Computed properties of Sr3ZrFe2O9 (P4/mmm)

This crystal was built from Sr3TiFe2O9 (P4/mmm; itself a constructed crystal) by replacing Ti by Zr.

How was it computed?
The geometry is from r2SCAN (VASP, 520 eV cutoff) under symmetry constraints. Values from PBEsol (VASP) and the machine-learned potential SevenNet-l3i5 follow a separate relaxation.

Computing times, on virtual CPUs of a shared Intel Xeon server
Method | k-points | One run
r2SCAN (VASP) | 9×9×3 | not given
PBEsol (VASP) | 9×9×3 | not given
TM (VASP) | 9×9×3 | not given
HSE06 (VASP) | 5×5×2 | not given
SevenNet-l3i5 | n/a | 1.6 s on 1 CPU
PBEsol+DMFT (w2dynamics) | 10×10×4 | 15 min on 8 CPUs
One run is the wall time to compute the 15-atom cell from scratch, at fixed geometry with those k-points, plus any analysis of its bands, orbitals and charges, which differs between methods. DMFT's k-points and times are for primitive cells, which can have fewer atoms, and one run covers its bands and all the iterations of its loop.

r2SCAN tends to overstate a metal's moments. The density of states is a broadened average over interpolated bands, and can be 20% or more from the value at the Fermi level itself. Bulk Sr3ZrFe2O9 was computed with parallel spins. At its relaxed geometry under PBEsol, one antiparallel start ends within 15 meV per magnetic atom, so the true order is left open. That test may not hold for r2SCAN, which finds much larger moments.

Where are the atoms?
Tetragonal, P4/mmm (No. 123), with a = 3.995 Å, c = 11.661 Å
O 1c (1/2, 1/2, 0), 2e (0, 1/2, 1/2), 2h (1/2, 1/2, 0.3190), 4i (0, 1/2, 0.1604)
Zr 1d (1/2, 1/2, 1/2)
Fe 2h (1/2, 1/2, 0.1601)
Sr 1a (0, 0, 0), 2g (0, 0, 0.3160)

What does the calculation predict?
Property | Method and value
Formation energy (eV/atom) | r2SCAN gives −2.691, PBEsol gives −2.485
Spin moment per atom (μB) | r2SCAN gives 0.53, PBEsol gives 0.44
Volume per atom (Å³) | r2SCAN gives 12.41, PBEsol gives 12.07, SevenNet-l3i5 gives 13.05
Bulk modulus (GPa) | SevenNet-l3i5 gives 137
Density of states within 0.4 eV of E_F (states/eV per atom) | r2SCAN gives 0.12, PBEsol gives 0.22

It has no band gap in r2SCAN, and the states at the Fermi level are mainly Fe d and O p. Dynamical mean-field theory (PBEsol+DMFT in w2dynamics; U = 7.2 eV and J = 0.82 eV on Fe d; a static U of 8 eV on O p) describes the paramagnet at 600 K. Such results depend on U and J, and some true Mott insulators stay metals. The paramagnet is a bad metal, in which d electrons of Fe scatter too strongly to form quasiparticles, so it has no mass enhancement. It has unscreened d moments of up to 3.8 μB.

What is known of its stability?
At 0 K, SevenNet-l3i5 finds it unstable, with imaginary vibration at the zone centre (down to 120i cm⁻¹).